Relaxed structures from a DFT study of Nb on Ge's site in Ge (Fd-3m)

They can include metastable forms and reference structures, such as a clean host or a free molecule. Learned potentials proposed many of the starting structures, and made any amorphous part.

A periodic cell (Ge215Nb, net moment 1 μB), relaxed in HSE06:
216
Lattice="-16.9712 0.0001 0 -0.0001 16.9732 0 0 0 -16.9735" pbc="T T T"
Ge -16.278 0.71 -16.279
Ge -10.607 0.707 -16.265
Ge -4.936 0.704 -16.279
Ge -13.435 3.535 -16.265
Ge -7.777 3.534 -16.266
Ge -2.121 3.538 -16.269
Ge -16.263 6.365 -16.266
Ge -10.609 6.369 -16.27
Ge -4.951 6.366 -16.267
Ge -13.436 9.193 -16.266
Ge -7.779 9.194 -16.266
Ge -2.122 9.194 -16.266
Ge -16.264 12.022 -16.267
Ge -10.606 12.018 -16.27
Ge -4.952 12.022 -16.266
Ge -2.122 14.849 -16.269
Ge -13.437 14.853 -16.266
Ge -7.78 14.852 -16.265
Ge -6.338 2.124 -14.872
Ge -0.711 2.123 -14.855
Ge -14.85 4.95 -14.851
Ge -9.192 4.957 -14.858
Ge -3.533 4.954 -14.855
Ge -12.022 7.78 -14.851
Ge -6.366 7.779 -14.853
Ge -0.706 7.78 -14.853
Ge -14.849 10.608 -14.853
Ge -9.193 10.608 -14.851
Ge -3.538 10.607 -14.853
Ge -12.023 13.43 -14.859
Ge -6.365 13.437 -14.851
Ge -0.71 13.433 -14.855
Ge -14.876 16.263 -14.872
Ge -3.533 16.264 -14.855
Ge -12.026 2.115 -14.85
Ge -9.189 16.272 -14.85
Ge -13.471 0.703 -13.461
Ge -7.743 0.711 -13.461
Ge -2.122 0.707 -13.439
Ge -16.269 3.539 -13.44
Ge -10.613 3.546 -13.447
Ge -4.942 3.539 -13.44
Ge -13.435 6.364 -13.436
Ge -7.777 6.365 -13.435
Ge -2.121 6.368 -13.439
Ge -16.263 9.194 -13.439
Ge -10.607 9.194 -13.437
Ge -4.952 9.194 -13.439
Ge -13.437 12.022 -13.435
Ge -7.78 12.024 -13.436
Ge -2.122 12.019 -13.439
Ge -16.272 14.849 -13.44
Ge -10.602 14.841 -13.447
Ge -4.946 14.849 -13.44
Ge -9.125 2.167 -12.068
Ge -12.089 16.22 -12.068
Ge -14.86 2.124 -12.025
Ge -3.533 2.122 -12.023
Ge -12.026 4.949 -12.016
Ge -6.338 4.971 -12.025
Ge -0.711 4.953 -12.024
Ge -14.85 7.78 -12.023
Ge -9.193 7.779 -12.023
Ge -3.531 7.786 -12.025
Ge -12.021 10.608 -12.023
Ge -6.365 10.607 -12.023
Ge -0.713 10.601 -12.025
Ge -14.876 13.417 -12.025
Ge -9.189 13.439 -12.016
Ge -3.533 13.434 -12.024
Ge -6.355 16.264 -12.025
Ge -0.71 16.265 -12.023
Ge -16.269 0.707 -10.608
Nb -10.607 0.707 -10.608
Ge -4.946 0.707 -10.608
Ge -2.122 3.538 -10.608
Ge -13.471 3.561 -10.604
Ge -7.743 3.561 -10.612
Ge -16.278 6.378 -10.611
Ge -10.607 6.364 -10.608
Ge -4.936 6.378 -10.605
Ge -13.435 9.194 -10.608
Ge -7.779 9.194 -10.608
Ge -2.122 9.194 -10.608
Ge -16.278 12.009 -10.605
Ge -10.607 12.023 -10.608
Ge -4.936 12.009 -10.611
Ge -13.471 14.827 -10.612
Ge -7.743 14.827 -10.604
Ge -2.122 14.849 -10.608
Ge -6.355 2.124 -9.192
Ge -0.71 2.122 -9.193
Ge -9.189 4.949 -9.2
Ge -14.876 4.971 -9.191
Ge -3.533 4.954 -9.192
Ge -12.021 7.779 -9.194
Ge -6.365 7.78 -9.193
Ge -0.712 7.786 -9.191
Ge -14.85 10.607 -9.193
Ge -9.193 10.608 -9.194
Ge -3.531 10.601 -9.191
Ge -12.026 13.439 -9.2
Ge -6.338 13.416 -9.191
Ge -0.711 13.434 -9.192
Ge -14.86 16.264 -9.192
Ge -3.533 16.265 -9.193
Ge -12.089 2.167 -9.148
Ge -9.125 16.221 -9.149
Ge -13.471 0.711 -7.755
Ge -7.743 0.703 -7.755
Ge -2.122 0.707 -7.777
Ge -16.272 3.539 -7.777
Ge -10.602 3.546 -7.769
Ge -4.945 3.539 -7.777
Ge -13.437 6.365 -7.781
Ge -7.78 6.364 -7.78
Ge -2.122 6.368 -7.777
Ge -16.263 9.194 -7.778
Ge -10.607 9.194 -7.779
Ge -4.952 9.194 -7.778
Ge -13.435 12.024 -7.78
Ge -7.777 12.022 -7.781
Ge -2.121 12.019 -7.777
Ge -16.269 14.849 -7.777
Ge -10.613 14.842 -7.77
Ge -4.942 14.849 -7.777
Ge -9.189 2.115 -6.366
Ge -3.533 2.123 -6.362
Ge -12.023 4.958 -6.358
Ge -6.365 4.95 -6.365
Ge -0.71 4.954 -6.361
Ge -14.849 7.779 -6.364
Ge -9.193 7.779 -6.365
Ge -3.538 7.78 -6.363
Ge -12.022 10.608 -6.365
Ge -6.366 10.608 -6.364
Ge -0.706 10.607 -6.363
Ge -14.85 13.437 -6.365
Ge -9.192 13.43 -6.358
Ge -3.533 13.434 -6.361
Ge -12.026 16.272 -6.367
Ge -0.711 16.264 -6.362
Ge -14.876 2.124 -6.344
Ge -6.338 16.263 -6.344
Ge -10.607 0.707 -4.951
Ge -13.437 3.534 -4.95
Ge -7.78 3.535 -4.952
Ge -4.952 6.365 -4.95
Ge -16.263 12.022 -4.95
Ge -13.435 14.852 -4.952
Ge -7.777 14.853 -4.95
Ge -16.278 0.704 -4.937
Ge -4.936 0.71 -4.937
Ge -2.122 3.538 -4.947
Ge -16.264 6.366 -4.949
Ge -10.606 6.369 -4.946
Ge -13.436 9.194 -4.95
Ge -7.779 9.193 -4.95
Ge -2.122 9.194 -4.95
Ge -10.609 12.018 -4.946
Ge -4.951 12.022 -4.949
Ge -2.121 14.849 -4.947
Ge -12.021 2.121 -3.536
Ge -6.365 2.122 -3.535
Ge -0.712 2.124 -3.529
Ge -14.849 4.952 -3.536
Ge -9.193 4.95 -3.536
Ge -3.538 4.952 -3.535
Ge -12.022 7.781 -3.534
Ge -6.365 7.78 -3.536
Ge -0.708 7.78 -3.536
Ge -14.85 10.608 -3.536
Ge -9.192 10.606 -3.534
Ge -3.536 10.608 -3.536
Ge -12.022 13.437 -3.536
Ge -6.366 13.436 -3.536
Ge -0.706 13.435 -3.535
Ge -14.85 16.265 -3.535
Ge -9.193 16.266 -3.536
Ge -3.531 16.263 -3.529
Ge -13.435 0.707 -2.121
Ge -7.779 0.707 -2.121
Ge -2.122 0.707 -2.121
Ge -16.263 3.537 -2.121
Ge -10.607 3.536 -2.121
Ge -4.952 3.537 -2.121
Ge -13.436 6.365 -2.121
Ge -7.779 6.365 -2.122
Ge -2.122 6.365 -2.121
Ge -16.264 9.194 -2.121
Ge -10.607 9.194 -2.121
Ge -4.95 9.194 -2.121
Ge -13.436 12.022 -2.122
Ge -7.779 12.022 -2.121
Ge -2.122 12.022 -2.121
Ge -4.952 14.85 -2.121
Ge -16.263 14.85 -2.122
Ge -10.607 14.851 -2.121
Ge -14.85 2.122 -0.708
Ge -9.193 2.121 -0.707
Ge -3.531 2.124 -0.714
Ge -12.022 4.95 -0.707
Ge -6.366 4.952 -0.707
Ge -0.706 4.952 -0.708
Ge -14.85 7.78 -0.707
Ge -9.192 7.781 -0.709
Ge -3.536 7.78 -0.707
Ge -12.022 10.606 -0.709
Ge -6.365 10.608 -0.707
Ge -0.708 10.608 -0.707
Ge -14.849 13.436 -0.707
Ge -9.193 13.437 -0.707
Ge -3.538 13.435 -0.708
Ge -12.021 16.266 -0.707
Ge -6.365 16.265 -0.708
Ge -0.712 16.263 -0.714

A periodic cell (Ge215Nb, charge -1, net moment 2 μB), relaxed in HSE06:
216
Lattice="-16.9712 0.0001 0 -0.0001 16.9732 0 0 0 -16.9735" pbc="T T T"
Ge -16.285 0.704 -16.288
Ge -10.608 0.707 -16.258
Ge -4.95 0.708 -16.266
Ge -7.781 3.534 -16.264
Ge -2.121 3.536 -16.266
Ge -13.432 3.558 -16.287
Ge -16.264 6.365 -16.266
Ge -10.606 6.365 -16.266
Ge -4.951 6.364 -16.267
Ge -13.437 9.194 -16.267
Ge -7.779 9.194 -16.266
Ge -2.121 9.195 -16.267
Ge -16.262 12.025 -16.265
Ge -10.611 12.002 -16.288
Ge -4.95 12.023 -16.266
Ge -13.435 14.852 -16.258
Ge -7.758 14.855 -16.287
Ge -2.122 14.851 -16.266
Ge -12.038 2.143 -14.873
Ge -0.707 2.123 -14.853
Ge -14.851 4.951 -14.853
Ge -3.536 4.95 -14.853
Ge -12.021 7.78 -14.852
Ge -6.365 7.779 -14.853
Ge -0.707 7.78 -14.853
Ge -9.192 10.609 -14.853
Ge -3.535 10.608 -14.853
Ge -12.005 13.416 -14.873
Ge -6.364 13.436 -14.853
Ge -9.172 16.249 -14.873
Ge -14.871 16.283 -14.873
Ge -3.536 16.266 -14.851
Ge -6.368 2.118 -14.848
Ge -9.197 4.947 -14.848
Ge -14.846 10.612 -14.848
Ge -0.703 13.441 -14.848
Ge -13.483 0.754 -13.484
Ge -10.561 14.805 -13.484
Ge -7.787 0.707 -13.437
Ge -2.119 0.706 -13.436
Ge -10.608 3.528 -13.437
Ge -4.95 3.536 -13.438
Ge -16.285 3.558 -13.434
Ge -13.435 6.363 -13.436
Ge -7.778 6.365 -13.438
Ge -2.128 6.372 -13.439
Ge -16.264 9.194 -13.439
Ge -10.608 9.196 -13.436
Ge -4.943 9.187 -13.439
Ge -13.435 12.032 -13.437
Ge -7.757 12.002 -13.433
Ge -2.122 12.023 -13.439
Ge -16.255 14.852 -13.437
Ge -4.952 14.853 -13.436
Ge -14.871 2.143 -12.04
Ge -9.172 2.143 -12.006
Ge -3.536 2.121 -12.023
Ge -12.021 4.945 -12.023
Ge -6.35 4.965 -12.023
Ge -0.722 4.965 -12.022
Ge -14.85 7.78 -12.023
Ge -9.193 7.78 -12.023
Ge -3.536 7.779 -12.023
Ge -12.021 10.615 -12.023
Ge -6.35 10.594 -12.022
Ge -0.721 10.594 -12.024
Ge -14.87 13.417 -12.007
Ge -9.171 13.416 -12.04
Ge -3.535 13.437 -12.023
Nb -12.021 16.267 -12.024
Ge -6.37 16.266 -12.023
Ge -0.701 16.266 -12.023
Ge -16.255 0.707 -10.609
Ge -4.952 0.706 -10.609
Ge -10.56 0.754 -10.561
Ge -13.435 3.528 -10.609
Ge -2.121 3.536 -10.607
Ge -7.757 3.557 -10.612
Ge -16.264 6.366 -10.607
Ge -10.608 6.363 -10.609
Ge -4.943 6.372 -10.607
Ge -13.434 9.196 -10.61
Ge -7.778 9.194 -10.607
Ge -2.128 9.187 -10.607
Ge -16.285 12.002 -10.613
Ge -10.607 12.032 -10.609
Ge -4.95 12.023 -10.607
Ge -13.481 14.806 -10.563
Ge -7.787 14.852 -10.609
Ge -2.119 14.853 -10.61
Ge -12.004 2.143 -9.173
Ge -6.364 2.123 -9.193
Ge -0.703 2.118 -9.198
Ge -14.846 4.947 -9.198
Ge -9.192 4.951 -9.193
Ge -3.535 4.951 -9.193
Ge -12.021 7.78 -9.194
Ge -6.364 7.78 -9.193
Ge -0.707 7.779 -9.193
Ge -14.851 10.609 -9.193
Ge -9.196 10.612 -9.198
Ge -3.536 10.609 -9.193
Ge -12.038 13.417 -9.173
Ge -6.368 13.441 -9.198
Ge -0.707 13.437 -9.193
Ge -14.87 16.25 -9.174
Ge -9.172 16.283 -9.173
Ge -3.536 16.266 -9.194
Ge -13.435 0.707 -7.788
Ge -7.757 0.704 -7.758
Ge -2.121 0.709 -7.779
Ge -16.262 3.535 -7.782
Ge -4.95 3.536 -7.779
Ge -10.611 3.558 -7.758
Ge -13.437 6.366 -7.78
Ge -7.778 6.365 -7.779
Ge -2.12 6.364 -7.779
Ge -16.264 9.194 -7.78
Ge -10.606 9.194 -7.779
Ge -4.951 9.195 -7.779
Ge -13.431 12.002 -7.759
Ge -7.78 12.025 -7.782
Ge -2.121 12.023 -7.78
Ge -16.285 14.856 -7.759
Ge -10.607 14.852 -7.788
Ge -4.95 14.851 -7.78
Ge -14.846 2.118 -6.369
Ge -9.192 2.123 -6.365
Ge -3.535 2.123 -6.365
Ge -0.705 4.949 -6.367
Ge -12.022 4.965 -6.351
Ge -6.365 4.95 -6.365
Ge -14.851 7.779 -6.365
Ge -9.192 7.78 -6.365
Ge -3.536 7.78 -6.365
Ge -12.021 10.594 -6.351
Ge -6.366 10.61 -6.367
Ge -0.707 10.609 -6.366
Ge -14.851 13.437 -6.366
Ge -9.196 13.441 -6.369
Ge -3.536 13.436 -6.365
Ge -12.021 16.266 -6.371
Ge -6.35 16.266 -6.351
Ge -0.721 16.267 -6.351
Ge -16.264 0.709 -4.951
Ge -10.608 0.706 -4.953
Ge -13.437 3.537 -4.951
Ge -7.779 3.536 -4.951
Ge -2.121 3.537 -4.951
Ge -16.265 6.365 -4.952
Ge -4.95 6.365 -4.951
Ge -7.778 9.195 -4.952
Ge -2.121 9.194 -4.951
Ge -16.264 12.023 -4.951
Ge -10.606 12.023 -4.951
Ge -4.951 12.022 -4.952
Ge -13.435 14.853 -4.953
Ge -7.778 14.851 -4.951
Ge -4.943 0.709 -4.944
Ge -10.605 6.372 -4.944
Ge -13.437 9.187 -4.944
Ge -2.128 14.85 -4.944
Ge -12.021 2.122 -3.536
Ge -6.365 2.123 -3.536
Ge -0.707 2.123 -3.537
Ge -14.851 4.951 -3.537
Ge -9.192 4.95 -3.536
Ge -3.536 4.95 -3.536
Ge -12.021 7.78 -3.536
Ge -6.365 7.779 -3.536
Ge -0.707 7.78 -3.536
Ge -14.851 10.609 -3.536
Ge -9.192 10.608 -3.537
Ge -3.536 10.609 -3.536
Ge -12.021 13.438 -3.536
Ge -6.364 13.436 -3.537
Ge -0.707 13.436 -3.536
Ge -14.85 16.266 -3.536
Ge -9.193 16.266 -3.536
Ge -3.536 16.266 -3.536
Ge -13.435 0.706 -2.12
Ge -7.778 0.708 -2.122
Ge -2.128 0.709 -2.129
Ge -16.264 3.536 -2.122
Ge -10.606 3.536 -2.122
Ge -4.951 3.537 -2.121
Ge -13.437 6.372 -2.129
Ge -7.778 6.364 -2.121
Ge -2.121 6.365 -2.122
Ge -16.265 9.195 -2.121
Ge -10.605 9.187 -2.129
Ge -4.95 9.194 -2.122
Ge -13.437 12.023 -2.122
Ge -7.779 12.023 -2.122
Ge -2.12 12.022 -2.121
Ge -4.943 14.85 -2.128
Ge -16.264 14.851 -2.122
Ge -10.608 14.853 -2.12
Ge -14.851 2.123 -0.707
Ge -9.197 2.118 -0.703
Ge -3.536 2.123 -0.707
Ge -6.366 4.949 -0.705
Ge -12.021 4.965 -0.722
Ge -0.707 4.95 -0.707
Ge -14.851 7.78 -0.707
Ge -9.192 7.779 -0.707
Ge -3.536 7.779 -0.707
Ge -12.022 10.594 -0.722
Ge -6.365 10.609 -0.707
Ge -0.705 10.61 -0.706
Ge -14.846 13.441 -0.704
Ge -9.192 13.436 -0.707
Ge -3.535 13.436 -0.707
Ge -12.021 16.266 -0.702
Ge -6.35 16.266 -0.722
Ge -0.722 16.266 -0.722

A periodic cell (Ge215Nb, net moment 1 μB), relaxed in HSE06:
216
Lattice="-16.9712 0.0001 0 -0.0001 16.9732 0 0 0 -16.9735" pbc="T T T"
Ge -16.29 0.71 -16.287
Ge -10.603 0.701 -16.265
Ge -4.947 0.709 -16.27
Ge -13.437 3.544 -16.274
Ge -7.779 3.536 -16.266
Ge -2.124 3.54 -16.27
Ge -16.263 6.365 -16.268
Ge -10.607 6.365 -16.266
Ge -4.952 6.366 -16.268
Ge -13.436 9.194 -16.266
Ge -7.78 9.194 -16.268
Ge -2.12 9.193 -16.268
Ge -16.264 12.023 -16.266
Ge -10.606 12.016 -16.273
Ge -4.947 12.02 -16.27
Ge -7.752 14.849 -16.287
Ge -13.44 14.858 -16.265
Ge -2.125 14.85 -16.27
Ge -12.015 2.132 -14.862
Ge -6.359 2.125 -14.854
Ge -0.715 2.125 -14.855
Ge -9.194 4.949 -14.851
Ge -14.851 4.951 -14.85
Ge -3.536 4.954 -14.854
Ge -12.021 7.78 -14.852
Ge -6.366 7.78 -14.853
Ge -0.705 7.78 -14.853
Ge -14.849 10.61 -14.851
Ge -9.191 10.608 -14.85
Ge -3.535 10.605 -14.854
Ge -12.027 13.428 -14.862
Ge -6.356 13.435 -14.855
Ge -0.712 13.435 -14.855
Ge -14.885 16.271 -14.876
Ge -9.157 16.262 -14.876
Ge -3.536 16.266 -14.854
Ge -13.503 0.753 -13.483
Ge -10.539 14.807 -13.483
Ge -7.769 0.71 -13.44
Ge -2.124 0.708 -13.438
Ge -10.603 3.535 -13.431
Ge -4.947 3.54 -13.439
Ge -16.29 3.557 -13.44
Ge -13.435 6.365 -13.437
Ge -7.779 6.366 -13.438
Ge -2.126 6.372 -13.44
Ge -16.264 9.193 -13.438
Ge -10.607 9.194 -13.437
Ge -4.945 9.187 -13.44
Ge -13.44 12.025 -13.431
Ge -7.752 12.003 -13.44
Ge -2.125 12.02 -13.439
Ge -16.274 14.85 -13.44
Ge -4.947 14.851 -13.438
Ge -14.885 2.146 -12.027
Ge -9.158 2.146 -12.019
Ge -3.536 2.124 -12.023
Ge -12.021 4.95 -12.023
Ge -6.35 4.964 -12.026
Ge -0.721 4.964 -12.02
Ge -14.849 7.78 -12.023
Ge -9.193 7.78 -12.023
Ge -3.536 7.78 -12.023
Ge -12.021 10.609 -12.023
Ge -6.35 10.595 -12.02
Ge -0.721 10.595 -12.026
Ge -14.885 13.413 -12.019
Ge -9.158 13.413 -12.027
Ge -3.536 13.435 -12.023
Nb -12.022 16.266 -12.023
Ge -6.36 16.266 -12.023
Ge -0.712 16.266 -12.023
Ge -16.274 0.71 -10.606
Ge -4.947 0.708 -10.608
Ge -10.54 0.752 -10.564
Ge -13.44 3.535 -10.615
Ge -2.125 3.539 -10.607
Ge -7.752 3.557 -10.606
Ge -16.264 6.366 -10.608
Ge -10.607 6.365 -10.609
Ge -4.945 6.372 -10.606
Ge -13.435 9.194 -10.609
Ge -7.779 9.193 -10.608
Ge -2.126 9.187 -10.606
Ge -16.29 12.003 -10.606
Ge -10.603 12.025 -10.615
Ge -4.947 12.02 -10.607
Ge -13.503 14.806 -10.563
Ge -7.769 14.85 -10.606
Ge -2.124 14.851 -10.608
Ge -12.027 2.132 -9.184
Ge -6.357 2.124 -9.192
Ge -0.712 2.124 -9.192
Ge -14.849 4.95 -9.195
Ge -9.191 4.951 -9.196
Ge -3.535 4.954 -9.192
Ge -12.021 7.78 -9.194
Ge -6.366 7.78 -9.193
Ge -0.705 7.78 -9.193
Ge -14.851 10.609 -9.196
Ge -9.194 10.61 -9.195
Ge -3.536 10.605 -9.192
Ge -12.016 13.427 -9.184
Ge -6.36 13.435 -9.192
Ge -0.715 13.435 -9.191
Ge -14.885 16.262 -9.17
Ge -9.158 16.27 -9.17
Ge -3.536 16.266 -9.192
Ge -13.44 0.701 -7.781
Ge -7.753 0.71 -7.759
Ge -2.125 0.709 -7.777
Ge -16.264 3.536 -7.78
Ge -10.606 3.543 -7.773
Ge -4.947 3.54 -7.776
Ge -13.436 6.366 -7.78
Ge -7.78 6.365 -7.778
Ge -2.12 6.366 -7.778
Ge -16.263 9.195 -7.778
Ge -10.607 9.194 -7.78
Ge -4.952 9.193 -7.778
Ge -13.437 12.016 -7.772
Ge -7.779 12.023 -7.78
Ge -2.124 12.02 -7.776
Ge -16.29 14.849 -7.759
Ge -10.603 14.858 -7.781
Ge -4.947 14.85 -7.776
Ge -14.849 2.121 -6.367
Ge -9.191 2.12 -6.365
Ge -3.535 2.124 -6.362
Ge -12.023 4.955 -6.361
Ge -6.365 4.952 -6.364
Ge -0.706 4.951 -6.365
Ge -14.85 7.779 -6.365
Ge -9.193 7.78 -6.365
Ge -3.536 7.78 -6.365
Ge -12.02 10.604 -6.361
Ge -6.366 10.608 -6.365
Ge -0.707 10.608 -6.364
Ge -14.851 13.439 -6.365
Ge -9.194 13.438 -6.367
Ge -3.536 13.435 -6.362
Ge -12.021 16.266 -6.366
Ge -6.35 16.263 -6.352
Ge -0.721 16.269 -6.352
Ge -10.607 0.707 -4.951
Ge -13.436 3.536 -4.951
Ge -7.78 3.538 -4.951
Ge -16.264 6.366 -4.95
Ge -4.95 6.366 -4.95
Ge -7.779 9.194 -4.951
Ge -2.122 9.194 -4.95
Ge -16.263 12.022 -4.951
Ge -10.607 12.023 -4.951
Ge -13.435 14.852 -4.951
Ge -16.264 0.708 -4.95
Ge -4.945 0.71 -4.944
Ge -2.12 3.538 -4.95
Ge -10.606 6.367 -4.949
Ge -13.436 9.192 -4.949
Ge -4.952 12.021 -4.95
Ge -2.126 14.849 -4.944
Ge -7.779 14.851 -4.95
Ge -12.021 2.122 -3.536
Ge -6.366 2.123 -3.536
Ge -0.705 2.123 -3.536
Ge -14.85 4.951 -3.537
Ge -9.193 4.951 -3.536
Ge -3.536 4.951 -3.536
Ge -12.021 7.78 -3.536
Ge -6.364 7.78 -3.536
Ge -0.707 7.78 -3.536
Ge -14.85 10.608 -3.536
Ge -9.193 10.608 -3.537
Ge -3.536 10.608 -3.536
Ge -12.021 13.437 -3.536
Ge -6.366 13.436 -3.536
Ge -0.706 13.436 -3.536
Ge -14.849 16.266 -3.536
Ge -9.193 16.266 -3.536
Ge -3.536 16.266 -3.536
Ge -13.435 0.708 -2.122
Ge -7.779 0.708 -2.123
Ge -2.126 0.71 -2.129
Ge -16.263 3.538 -2.122
Ge -10.606 3.536 -2.122
Ge -4.952 3.538 -2.123
Ge -13.436 6.367 -2.124
Ge -7.779 6.366 -2.122
Ge -2.122 6.366 -2.122
Ge -16.264 9.194 -2.122
Ge -10.606 9.192 -2.124
Ge -4.95 9.194 -2.122
Ge -13.436 12.023 -2.122
Ge -7.78 12.022 -2.122
Ge -2.12 12.021 -2.123
Ge -4.945 14.849 -2.129
Ge -16.264 14.851 -2.123
Ge -10.607 14.852 -2.122
Ge -14.851 2.12 -0.708
Ge -9.194 2.121 -0.706
Ge -3.536 2.124 -0.711
Ge -12.02 4.955 -0.712
Ge -6.366 4.951 -0.708
Ge -0.706 4.952 -0.708
Ge -14.85 7.78 -0.708
Ge -9.193 7.779 -0.708
Ge -3.536 7.78 -0.708
Ge -12.023 10.604 -0.712
Ge -6.365 10.608 -0.708
Ge -0.706 10.608 -0.708
Ge -14.849 13.438 -0.706
Ge -9.191 13.439 -0.708
Ge -3.535 13.435 -0.711
Ge -12.021 16.266 -0.707
Ge -6.35 16.269 -0.721
Ge -0.721 16.263 -0.721
